Relaxed structures from a DFT study of an N dangling bond (backed by three Ga) near the interface of Al2SiO5 on GaN(0001)

They can include metastable forms and reference structures, such as a clean host or a free molecule. Learned potentials proposed many of the starting structures, and made any amorphous part.

A reaction's end (Al30Ga75H5N75O76Si15, net moment 1 μB), relaxed in r2SCAN:
276
Lattice="11.4785 0 0 -0.4415 11.47 0 0.5053 -0.5656 23.5528" pbc="T T T"
N 3.592 0.926 0.03
N 7.24 8.609 0.041
N 0.999 10.137 0.039
N 0.469 1.662 0.068
N 2.697 3.963 0.07
N 8.079 5.558 0.078
N 10.285 7.851 0.064
N 9.384 10.874 0.077
Ga 8.462 0.728 0.498
Ga 5.388 1.498 0.497
Ga 3.64 7.536 0.536
Ga 7.579 3.738 0.554
Ga 4.507 4.517 0.577
Ga 1.423 5.294 0.627
Ga 9.878 6.011 0.616
Ga 6.697 6.829 0.623
Ga 5.85 9.835 0.561
Ga 2.822 10.557 0.591
Ga 2.247 2.196 0.685
Ga 10.69 3.006 0.652
Ga 0.59 8.332 0.656
Ga 8.937 9.084 0.722
Ga -0.328 11.377 0.722
N 8.475 0.69 2.48
N 5.4 1.448 2.478
N 7.603 3.743 2.519
N 4.512 4.5 2.549
N 3.62 7.563 2.532
N 5.85 9.882 2.527
N 2.296 2.194 2.612
N 10.693 2.982 2.597
N 1.432 5.295 2.58
N 9.829 6.042 2.573
N 6.726 6.812 2.58
N 0.566 8.334 2.589
N 8.95 9.102 2.639
N 2.761 10.619 2.554
N -0.342 11.378 2.638
Ga 6.719 0.189 3.168
Ga 3.648 0.926 3.194
Ga 0.533 1.702 3.25
Ga 8.914 2.469 3.176
Ga 5.836 3.231 3.161
Ga 2.754 3.998 3.195
Ga 11.147 4.77 3.215
Ga 8.049 5.529 3.183
Ga 4.949 6.29 3.17
Ga 1.888 7.063 3.232
Ga 10.278 7.819 3.232
Ga 7.159 8.595 3.204
Ga 4.083 9.341 3.176
Ga 1.009 10.115 3.237
Ga 9.353 10.899 3.226
N 6.724 0.184 5.131
N 8.928 2.465 5.133
N 5.837 3.233 5.121
N 8.052 5.527 5.141
N 4.95 6.292 5.13
N 4.076 9.352 5.141
N 3.635 0.932 5.154
N 0.542 1.696 5.196
N 2.747 3.99 5.154
N 11.148 4.761 5.161
N 1.873 7.064 5.178
N 10.273 7.831 5.179
N 7.161 8.596 5.157
N 0.993 10.122 5.185
N 9.368 10.892 5.172
Ga 11.578 -0.089 5.83
Ga 8.486 0.692 5.794
Ga 5.396 1.457 5.776
Ga 2.316 2.21 5.811
Ga 10.691 2.979 5.787
Ga 7.601 3.739 5.765
Ga 4.514 4.512 5.77
Ga 1.436 5.273 5.795
Ga 9.822 6.039 5.777
Ga 6.712 6.802 5.767
Ga 3.648 7.569 5.795
Ga 0.561 8.343 5.828
Ga 8.929 9.101 5.796
Ga 5.833 9.869 5.787
Ga 2.76 10.62 5.819
N 8.5 0.689 7.744
N 5.384 1.464 7.725
N 10.699 2.979 7.739
N 7.604 3.735 7.72
N 4.505 4.513 7.723
N 1.439 5.277 7.743
N 9.834 6.04 7.721
N 6.707 6.8 7.719
N 3.648 7.565 7.741
N 5.829 9.871 7.742
N 11.57 -0.095 7.797
N 2.308 2.205 7.782
N 0.571 8.359 7.782
N 8.934 9.095 7.75
N 2.751 10.616 7.785
Ga 6.719 0.198 8.343
Ga 8.054 5.536 8.308
Ga 3.644 0.923 8.41
Ga 0.525 1.698 8.394
Ga 8.938 2.476 8.374
Ga 5.824 3.25 8.36
Ga 2.756 4.007 8.392
Ga 11.155 4.761 8.359
Ga 4.947 6.283 8.399
Ga 1.893 7.059 8.392
Ga 10.277 7.826 8.366
Ga 7.157 8.582 8.361
Ga 4.073 9.329 8.426
Ga 9.351 10.869 8.427
Ga 0.994 10.139 8.474
N 8.075 5.551 10.235
N 6.713 0.229 10.267
N 8.95 2.492 10.336
N 5.815 3.267 10.308
N 11.169 4.757 10.311
N 1.899 7.056 10.326
N 10.309 7.815 10.304
N 7.146 8.571 10.302
N 3.64 0.915 10.382
N 0.504 1.693 10.36
N 2.743 4.007 10.361
N 4.94 6.262 10.359
N 4.073 9.3 10.379
N 9.311 10.858 10.409
N 0.982 10.171 10.492
Ga 5.406 1.468 10.935
Ga 2.289 2.206 10.884
Ga 7.599 3.797 10.851
Ga 9.833 6.042 10.855
Ga 6.718 6.781 10.889
Ga 0.584 8.323 10.948
Ga 5.846 9.886 10.897
Ga 8.44 0.715 10.964
Ga 10.7 3.008 10.978
Ga 4.502 4.51 11.044
Ga 1.435 5.301 10.962
Ga 8.911 9.018 11.01
Ga 11.488 -0.063 11.052
Ga 3.643 7.526 11.115
Ga 2.819 10.591 11.117
H 9.018 8.652 12.489
O 6.012 10.356 12.606
O 2.234 2.095 12.747
O 7.571 3.836 12.7
O 9.793 5.681 12.703
O 6.838 6.411 12.677
O 8.35 1.09 12.834
O 5.456 1.821 12.795
O 0.961 8.182 12.761
O 11.089 0.376 12.907
O 11.1 3.161 12.886
O 4.161 4.168 12.912
O 1.187 5.457 12.864
O 3.571 7.081 12.895
O 3.307 10.425 12.884
Al 7.112 2.267 13.408
Al 0.617 1.783 13.515
Al 11.14 4.837 13.49
Al 8.19 5.435 13.504
Al 3.867 2.243 13.599
Al 2.151 6.666 13.791
Al 9.506 0.187 13.887
O 8.138 10.099 14.014
Si 6.45 10.087 14.095
Si 0.551 8.828 14.188
Al 6.349 7.05 14.281
Si 4.277 4.77 14.445
O 1.331 10.216 14.441
Si 2.874 10.795 14.376
O 10.492 8.895 14.479
O 3.466 0.894 14.637
O 8.125 7.041 14.618
O 5.939 8.657 14.623
O 5.561 5.603 14.848
O 8.754 4.482 14.876
Al 8.833 8.639 14.85
O 7.11 2.41 15.079
O 4.085 3.255 15.13
O 2.95 5.521 15.099
O 1.155 7.549 15.088
O 6.474 -0.271 15.158
O 0.789 1.739 15.189
O 11.195 5.25 15.268
O 9.732 0.756 15.468
O 3.553 10.278 15.841
Si 9.762 4.759 16.03
Al 0.095 6.761 16.438
O 8.622 9.237 16.423
Al 5.611 -0.363 16.648
Al 1.058 0.826 16.568
Si 6.675 2.447 16.575
Al 3.623 2.414 16.744
O 5.304 1.534 16.839
O 10.108 3.369 16.851
O 0.755 10.581 16.875
Al 9.493 1.378 17.011
O 1.783 3.521 16.972
Al 2.784 5.063 16.962
O 9.694 6.116 16.957
O 6.625 3.9 17.224
O 2.688 0.983 17.287
O 1.462 6.19 17.421
O 11.153 8.154 17.409
Al 2.655 10.642 17.388
O 7.772 1.607 17.523
Al 0.241 3.249 17.7
O 4.026 3.911 17.726
O 3.889 6.626 17.691
O 6.708 6.792 17.73
Si 8.142 9.71 17.835
O 6.529 10.141 17.758
O 11.311 1.397 17.882
Si 0.387 9.43 17.976
O 9.365 -0.273 18.234
Al 8.429 6.743 18.227
O 2.022 9.065 18.195
O 4.208 10.818 18.213
Si 5.319 6.91 18.522
Al 2.409 7.335 18.451
Al 5.572 4.094 18.592
O 8.438 8.452 18.828
O 11.312 4.113 19.152
Al 5.439 10.075 19.217
O 11.242 10.202 19.214
Al 10.747 0.157 19.254
O 8.819 5.315 19.272
O 4.965 8.315 19.279
Al 7.537 1.732 19.382
O 9.163 2.547 19.435
O 5.382 5.594 19.549
H 3.163 2.395 19.57
O 6.194 2.821 19.64
Si 9.758 4.094 19.656
O 7.092 0.085 19.963
O 2.066 6.964 20.054
O 10.674 0.899 20.907
O 5.351 10.029 21.082
O 1.742 -0.367 21.303
O 7.671 1.977 21.341
O 1.383 2.573 21.335
O 10.117 3.817 21.286
O 2.328 4.722 21.303
O 9.391 7.303 21.298
O 6.357 7.498 21.342
O 8.044 9.858 21.34
O 4.627 2.588 21.449
O 2.931 9.052 21.356
Al 9.439 2.145 21.542
Si 6.253 2.934 21.522
O 6.7 4.479 21.498
Al 5.672 5.877 21.505
O 0.281 6.024 21.472
Si 2.423 6.35 21.494
O 4.054 6.681 21.5
Al 4.609 8.44 21.523
O 0.235 8.649 21.451
Si 6.758 10.805 21.477
Al 0.455 4.235 21.582
Al 7.933 8.14 21.691
Al 0.818 0.986 21.769
Al 3.048 3.191 21.765
Si 1.522 9.595 21.815
Si 10.875 7.317 21.859
H 4.05 0.362 22.562
H 8.549 5.004 22.61
H 9.895 10.23 22.611
N 7.182 -0.338 23.252
N 9.471 1.937 23.434
N 6.325 2.696 23.424
N 2.317 6.522 23.368
N 11.691 4.174 23.521
N 5.477 5.718 23.527
N 4.632 8.739 23.491

A reaction's end (Al30Ga75H5N75O76Si15, net moment 1 μB), relaxed in HSE06:
276
Lattice="11.4785 0 0 -0.4415 11.47 0 0.5053 -0.5656 23.5528" pbc="T T T"
N 0.464 1.668 0.08
N 2.688 3.969 0.115
N 8.082 5.559 0.097
N 10.281 7.85 0.084
N 7.234 8.605 0.062
N 0.994 10.135 0.06
N 9.383 10.872 0.088
N 3.598 0.937 0.241
Ga 8.465 0.729 0.5
Ga 5.418 1.513 0.488
Ga 3.641 7.532 0.539
Ga 7.587 3.741 0.562
Ga 4.508 4.513 0.585
Ga 1.417 5.309 0.648
Ga 9.875 6.013 0.633
Ga 6.694 6.823 0.635
Ga 5.849 9.837 0.569
Ga 2.816 10.536 0.597
Ga 2.217 2.217 0.718
Ga 10.685 3.01 0.663
Ga 0.584 8.332 0.672
Ga 8.933 9.084 0.735
Ga -0.331 11.382 0.731
N 8.474 0.692 2.484
N 5.408 1.454 2.486
N 7.603 3.744 2.528
N 3.619 7.564 2.538
N 5.849 9.885 2.534
N 2.286 2.203 2.644
N 10.69 2.984 2.607
N 4.512 4.5 2.559
N 1.428 5.302 2.597
N 9.828 6.044 2.587
N 6.723 6.812 2.592
N 0.562 8.336 2.603
N 8.947 9.103 2.65
N 2.758 10.615 2.569
N -0.345 11.382 2.647
Ga 6.72 0.189 3.174
Ga 3.648 0.929 3.194
Ga 8.911 2.47 3.184
Ga 5.837 3.237 3.17
Ga 2.754 4.007 3.207
Ga 11.145 4.771 3.227
Ga 8.047 5.53 3.192
Ga 4.947 6.29 3.177
Ga 1.888 7.068 3.242
Ga 10.275 7.821 3.243
Ga 7.156 8.596 3.211
Ga 4.085 9.34 3.184
Ga 1.003 10.118 3.247
Ga 9.351 10.901 3.232
Ga 0.523 1.703 3.267
N 6.724 0.185 5.135
N 8.926 2.466 5.139
N 5.837 3.234 5.129
N 8.05 5.528 5.149
N 4.949 6.293 5.136
N 4.076 9.353 5.147
N 3.636 0.934 5.156
N 0.539 1.698 5.208
N 2.747 3.994 5.164
N 11.146 4.762 5.17
N 1.873 7.067 5.186
N 10.271 7.833 5.188
N 7.159 8.597 5.163
N 0.991 10.125 5.192
N 9.367 10.894 5.177
Ga 11.575 -0.088 5.837
Ga 8.485 0.693 5.799
Ga 5.395 1.458 5.78
Ga 2.316 2.212 5.812
Ga 10.689 2.981 5.795
Ga 7.601 3.74 5.771
Ga 4.515 4.514 5.777
Ga 1.435 5.275 5.801
Ga 9.82 6.04 5.782
Ga 6.71 6.803 5.771
Ga 3.648 7.57 5.8
Ga 0.559 8.345 5.832
Ga 8.927 9.103 5.8
Ga 5.833 9.87 5.791
Ga 2.76 10.623 5.821
N 8.498 0.69 7.747
N 5.385 1.464 7.728
N 10.698 2.979 7.743
N 7.603 3.735 7.724
N 4.506 4.514 7.728
N 1.438 5.277 7.746
N 9.833 6.041 7.724
N 6.707 6.8 7.721
N 3.648 7.565 7.744
N 5.829 9.872 7.744
N 11.569 -0.094 7.799
N 2.308 2.206 7.782
N 0.571 8.36 7.783
N 8.932 9.097 7.752
N 2.751 10.618 7.785
Ga 6.718 0.199 8.347
Ga 8.053 5.536 8.309
Ga 3.644 0.925 8.408
Ga 0.526 1.7 8.393
Ga 8.938 2.476 8.377
Ga 5.825 3.25 8.363
Ga 2.756 4.007 8.392
Ga 11.155 4.762 8.359
Ga 4.948 6.283 8.402
Ga 1.892 7.06 8.389
Ga 10.276 7.827 8.364
Ga 7.156 8.582 8.361
Ga 4.073 9.33 8.425
Ga 9.35 10.87 8.427
Ga 0.993 10.14 8.471
N 8.077 5.547 10.234
N 6.713 0.229 10.27
N 8.952 2.493 10.337
N 5.818 3.267 10.31
N 11.17 4.756 10.308
N 1.898 7.055 10.321
N 10.31 7.814 10.3
N 7.144 8.569 10.3
N 3.642 0.919 10.378
N 0.507 1.695 10.357
N 2.743 4.007 10.36
N 4.942 6.26 10.36
N 4.073 9.299 10.376
N 9.311 10.861 10.405
N 0.979 10.172 10.484
Ga 9.834 6.041 10.85
Ga 5.407 1.47 10.937
Ga 2.291 2.207 10.884
Ga 7.601 3.795 10.854
Ga 6.722 6.778 10.887
Ga 0.584 8.323 10.942
Ga 5.846 9.884 10.896
Ga 11.488 -0.06 11.045
Ga 8.441 0.717 10.963
Ga 10.704 3.008 10.976
Ga 4.501 4.508 11.042
Ga 1.435 5.302 10.958
Ga 8.911 9.019 10.999
Ga 3.639 7.522 11.108
Ga 2.817 10.594 11.102
H 9.025 8.654 12.483
O 6.014 10.336 12.608
O 2.237 2.096 12.744
O 7.576 3.831 12.702
O 9.799 5.673 12.694
O 6.855 6.408 12.673
O 8.348 1.088 12.832
O 5.461 1.825 12.796
O 0.959 8.18 12.75
O 11.087 0.383 12.897
O 11.11 3.161 12.88
O 4.163 4.161 12.914
O 1.187 5.454 12.858
O 3.564 7.073 12.884
O 3.298 10.449 12.868
Al 7.116 2.266 13.418
Al 0.62 1.781 13.511
Al 11.142 4.834 13.485
Al 8.202 5.43 13.501
Al 3.869 2.244 13.598
Al 2.158 6.649 13.788
Al 9.508 0.191 13.883
O 8.153 10.094 14.001
Si 6.469 10.074 14.091
Si 0.559 8.815 14.179
Al 6.368 7.041 14.276
Si 4.286 4.763 14.444
O 1.34 10.199 14.434
Si 2.873 10.799 14.362
O 10.503 8.877 14.473
O 3.461 0.896 14.633
O 8.139 7.035 14.612
O 5.965 8.647 14.621
O 5.567 5.601 14.832
Al 8.844 8.634 14.844
O 8.777 4.481 14.869
O 7.119 2.404 15.09
O 4.101 3.251 15.132
O 2.962 5.509 15.099
O 1.165 7.536 15.074
O 6.499 -0.289 15.158
O 0.786 1.716 15.183
O 11.208 5.247 15.261
O 9.726 0.755 15.463
O 3.565 10.276 15.811
Si 9.781 4.757 16.024
Al 0.114 6.754 16.432
O 8.631 9.242 16.411
Al 5.627 -0.381 16.635
Al 1.084 0.825 16.566
Si 6.686 2.433 16.585
Al 3.645 2.396 16.738
O 5.322 1.511 16.84
O 10.119 3.369 16.845
O 0.785 10.578 16.871
Al 9.503 1.356 17.012
O 1.784 3.505 16.956
Al 2.79 5.036 16.965
O 9.711 6.111 16.95
O 6.602 3.88 17.235
O 2.711 0.972 17.281
O 1.479 6.179 17.416
O 11.179 8.152 17.394
Al 2.672 10.627 17.36
O 7.791 1.612 17.539
Al 0.246 3.238 17.684
O 3.902 6.593 17.703
O 4.011 3.871 17.752
O 6.723 6.765 17.761
Si 8.168 9.698 17.831
O 6.56 10.129 17.776
O 11.323 1.387 17.872
Si 0.413 9.424 17.965
O 9.388 -0.283 18.233
Al 8.45 6.727 18.23
O 2.043 9.049 18.18
O 4.233 10.767 18.173
Si 5.328 6.881 18.537
Al 2.424 7.318 18.452
Al 5.558 4.071 18.607
O 8.472 8.437 18.81
O 11.335 4.095 19.14
Al 5.449 10.04 19.206
O 11.269 10.202 19.198
Al 10.771 0.154 19.252
O 8.863 5.309 19.267
O 4.968 8.289 19.276
Al 7.56 1.734 19.403
O 9.186 2.543 19.449
O 5.378 5.571 19.566
O 6.219 2.823 19.659
Si 9.79 4.085 19.653
O 7.108 0.093 19.989
H 3.882 1.082 19.981
O 2.069 6.962 20.057
H 3.401 0.574 20.234
O 10.696 0.907 20.904
O 5.358 10.009 21.065
O 1.702 -0.39 21.335
O 1.426 2.575 21.345
O 10.151 3.815 21.284
O 2.305 4.739 21.336
O 9.385 7.3 21.326
O 7.689 2.009 21.351
O 4.651 2.837 21.44
O 6.345 7.494 21.363
O 2.92 9.035 21.387
O 8.035 9.838 21.355
Al 9.456 2.151 21.539
Si 6.293 3 21.52
O 6.788 4.53 21.506
Al 5.672 5.867 21.516
O 0.287 6.034 21.493
Si 2.411 6.366 21.507
O 4.048 6.675 21.516
Al 4.608 8.432 21.537
O 0.227 8.643 21.476
Si 6.755 10.79 21.477
Al 0.467 4.242 21.609
Al 7.923 8.127 21.717
Al 0.832 0.999 21.778
Al 3.048 3.236 21.821
Si 1.512 9.583 21.841
Si 10.869 7.315 21.881
H 8.536 5.005 22.631
H 9.896 10.225 22.625
N 7.182 -0.341 23.25
N 9.475 1.937 23.439
N 6.336 2.71 23.422
N 2.315 6.531 23.385
N 11.69 4.178 23.541
N 5.475 5.71 23.537
N 4.633 8.739 23.502

A reaction's end (Al30Ga75H5N75O76Si15, net moment 1 μB), relaxed in HSE06:
276
Lattice="11.4785 0 0 -0.4415 11.47 0 0.5053 -0.5656 23.5528" pbc="T T T"
N 3.592 0.928 0.037
N 0.473 1.663 0.072
N 2.699 3.963 0.102
N 8.082 5.553 0.088
N 10.288 7.847 0.078
N 7.241 8.603 0.057
N 1 10.135 0.055
N 9.385 10.871 0.084
Ga 8.465 0.727 0.497
Ga 5.392 1.497 0.496
Ga 3.642 7.536 0.541
Ga 7.583 3.733 0.554
Ga 4.514 4.514 0.585
Ga 1.425 5.3 0.641
Ga 9.878 6.008 0.626
Ga 6.699 6.822 0.632
Ga 5.854 9.834 0.567
Ga 2.823 10.558 0.6
Ga 2.247 2.193 0.699
Ga 10.692 3.003 0.654
Ga 0.591 8.331 0.667
Ga 8.94 9.082 0.731
Ga -0.328 11.38 0.725
N 8.477 0.689 2.481
N 5.403 1.446 2.479
N 7.606 3.74 2.521
N 3.622 7.562 2.537
N 5.853 9.881 2.532
N 2.299 2.192 2.622
N 10.696 2.98 2.599
N 4.517 4.498 2.557
N 1.434 5.296 2.59
N 9.831 6.04 2.58
N 6.728 6.809 2.588
N 0.568 8.333 2.598
N 8.952 9.1 2.645
N 2.764 10.618 2.56
N -0.34 11.378 2.641
Ga 6.721 0.188 3.169
Ga 3.652 0.925 3.199
Ga 8.916 2.467 3.177
Ga 5.84 3.228 3.163
Ga 2.758 3.997 3.198
Ga 11.149 4.767 3.219
Ga 8.051 5.525 3.186
Ga 4.951 6.288 3.174
Ga 1.892 7.063 3.238
Ga 10.28 7.817 3.237
Ga 7.161 8.593 3.208
Ga 4.086 9.34 3.179
Ga 1.01 10.116 3.24
Ga 9.355 10.899 3.228
Ga 0.534 1.7 3.254
N 6.727 0.183 5.131
N 8.93 2.463 5.133
N 5.841 3.23 5.123
N 8.054 5.524 5.144
N 4.953 6.29 5.133
N 4.079 9.351 5.143
N 3.639 0.931 5.157
N 0.545 1.695 5.198
N 2.751 3.989 5.156
N 11.15 4.759 5.164
N 1.876 7.063 5.182
N 10.275 7.83 5.182
N 7.163 8.594 5.159
N 0.996 10.122 5.187
N 9.371 10.891 5.173
Ga 11.58 -0.09 5.83
Ga 8.489 0.69 5.794
Ga 5.4 1.455 5.777
Ga 2.319 2.209 5.81
Ga 10.694 2.977 5.787
Ga 7.604 3.736 5.765
Ga 4.518 4.51 5.77
Ga 1.44 5.271 5.794
Ga 9.824 6.037 5.777
Ga 6.714 6.8 5.767
Ga 3.651 7.568 5.795
Ga 0.563 8.342 5.827
Ga 8.931 9.1 5.795
Ga 5.836 9.867 5.787
Ga 2.763 10.619 5.819
N 8.502 0.688 7.743
N 5.388 1.462 7.725
N 10.702 2.976 7.737
N 7.606 3.732 7.719
N 4.509 4.511 7.723
N 1.442 5.274 7.741
N 9.837 6.038 7.719
N 6.71 6.797 7.718
N 3.651 7.563 7.741
N 8.936 9.095 7.748
N 5.832 9.87 7.741
N 11.572 -0.096 7.794
N 2.312 2.203 7.779
N 0.574 8.358 7.779
N 2.754 10.615 7.783
Ga 6.722 0.196 8.343
Ga 8.057 5.533 8.304
Ga 3.647 0.922 8.406
Ga 0.529 1.697 8.389
Ga 8.941 2.474 8.371
Ga 5.828 3.248 8.359
Ga 2.759 4.005 8.388
Ga 11.158 4.759 8.353
Ga 4.95 6.28 8.397
Ga 1.895 7.058 8.385
Ga 10.28 7.824 8.359
Ga 7.159 8.58 8.358
Ga 4.076 9.327 8.423
Ga 9.354 10.868 8.421
Ga 0.996 10.137 8.468
N 8.079 5.546 10.23
N 6.716 0.227 10.267
N 8.955 2.491 10.332
N 5.82 3.265 10.306
N 11.173 4.754 10.303
N 1.9 7.053 10.318
N 10.313 7.811 10.296
N 7.147 8.568 10.297
N 3.645 0.916 10.377
N 0.509 1.693 10.354
N 2.745 4.005 10.357
N 4.944 6.257 10.355
N 4.076 9.297 10.375
N 9.314 10.859 10.4
N 0.983 10.17 10.482
Ga 7.604 3.793 10.85
Ga 9.836 6.038 10.845
Ga 5.41 1.468 10.934
Ga 2.293 2.204 10.88
Ga 6.724 6.776 10.882
Ga 0.586 8.322 10.939
Ga 5.849 9.883 10.894
Ga 11.491 -0.062 11.041
Ga 8.444 0.716 10.958
Ga 10.706 3.006 10.971
Ga 4.504 4.506 11.038
Ga 1.437 5.3 10.954
Ga 8.915 9.018 10.994
Ga 3.642 7.52 11.105
Ga 2.82 10.591 11.104
H 9.031 8.659 12.48
O 6.013 10.341 12.606
O 2.239 2.093 12.742
O 7.578 3.829 12.698
O 9.799 5.671 12.69
O 6.855 6.406 12.669
O 0.959 8.182 12.749
O 8.35 1.088 12.828
O 5.462 1.824 12.794
O 11.09 0.381 12.894
O 11.111 3.16 12.876
O 4.163 4.16 12.911
O 1.187 5.454 12.855
O 3.564 7.071 12.881
O 3.298 10.442 12.873
Al 7.117 2.265 13.414
Al 0.621 1.78 13.507
Al 11.142 4.833 13.482
Al 8.202 5.43 13.496
Al 3.871 2.241 13.595
Al 2.157 6.649 13.784
Al 9.509 0.189 13.878
O 8.15 10.095 14
Si 6.465 10.076 14.089
Si 0.558 8.815 14.179
Al 6.367 7.04 14.271
Si 4.285 4.763 14.439
O 1.343 10.196 14.442
Si 2.875 10.797 14.367
O 10.502 8.881 14.473
O 3.464 0.894 14.632
O 8.139 7.035 14.606
O 5.962 8.646 14.614
O 5.566 5.601 14.828
Al 8.842 8.635 14.84
O 8.773 4.483 14.867
O 7.121 2.402 15.086
O 4.1 3.251 15.128
O 2.961 5.509 15.096
O 1.162 7.533 15.071
O 6.493 -0.291 15.16
O 0.786 1.718 15.179
O 11.205 5.247 15.26
O 9.728 0.753 15.459
O 3.565 10.28 15.824
Si 9.778 4.757 16.022
Al 0.112 6.754 16.43
O 8.622 9.237 16.408
Al 5.623 -0.376 16.64
Al 1.08 0.826 16.562
Si 6.686 2.435 16.582
Al 3.645 2.401 16.737
O 5.322 1.516 16.837
O 10.116 3.368 16.842
O 0.784 10.582 16.877
Al 9.501 1.354 17.006
O 1.782 3.508 16.956
Al 2.789 5.04 16.961
O 9.71 6.11 16.951
O 6.607 3.882 17.232
O 2.708 0.977 17.277
O 1.478 6.182 17.415
O 11.178 8.154 17.392
Al 2.669 10.632 17.371
O 7.791 1.612 17.536
Al 0.243 3.239 17.681
O 4.014 3.88 17.744
O 3.902 6.602 17.7
O 6.721 6.767 17.754
Si 8.16 9.698 17.826
O 6.55 10.133 17.769
O 11.319 1.388 17.868
Si 0.411 9.424 17.967
O 9.384 -0.284 18.226
Al 8.446 6.728 18.227
O 2.041 9.051 18.183
O 4.225 10.791 18.195
Si 5.328 6.888 18.533
Al 2.424 7.32 18.451
Al 5.561 4.075 18.602
O 8.464 8.439 18.808
O 11.329 4.096 19.136
Al 10.766 0.151 19.246
Al 5.45 10.05 19.211
O 11.264 10.2 19.201
O 8.854 5.309 19.27
O 4.975 8.297 19.274
Al 7.55 1.733 19.399
O 9.177 2.543 19.456
O 5.378 5.576 19.561
O 6.207 2.819 19.653
Si 9.785 4.086 19.653
H 3.424 1.168 19.824
O 7.106 0.085 19.982
O 2.076 6.959 20.055
O 10.697 0.902 20.898
O 5.354 10.017 21.073
O 1.737 -0.379 21.325
O 7.68 1.992 21.349
O 1.419 2.574 21.338
O 10.15 3.815 21.282
O 2.326 4.729 21.327
O 9.396 7.301 21.319
O 4.629 2.67 21.438
O 6.353 7.493 21.36
O 2.928 9.04 21.379
O 8.037 9.839 21.351
Al 9.452 2.148 21.532
Si 6.263 2.954 21.523
O 6.721 4.494 21.51
Al 5.668 5.872 21.518
O 0.302 6.032 21.49
Si 2.415 6.359 21.505
O 4.051 6.679 21.514
Al 4.61 8.434 21.542
O 0.236 8.646 21.47
Si 6.758 10.791 21.48
Al 0.472 4.236 21.605
Al 7.931 8.127 21.713
Al 0.835 0.993 21.769
Al 3.054 3.214 21.809
Si 1.522 9.587 21.835
Si 10.88 7.315 21.876
H 4.042 0.36 22.571
H 8.545 5.001 22.623
H 9.897 10.224 22.621
N 7.183 -0.343 23.252
N 9.477 1.934 23.431
N 6.328 2.694 23.425
N 2.32 6.525 23.381
N 11.696 4.174 23.535
N 5.478 5.715 23.539
N 4.635 8.741 23.504
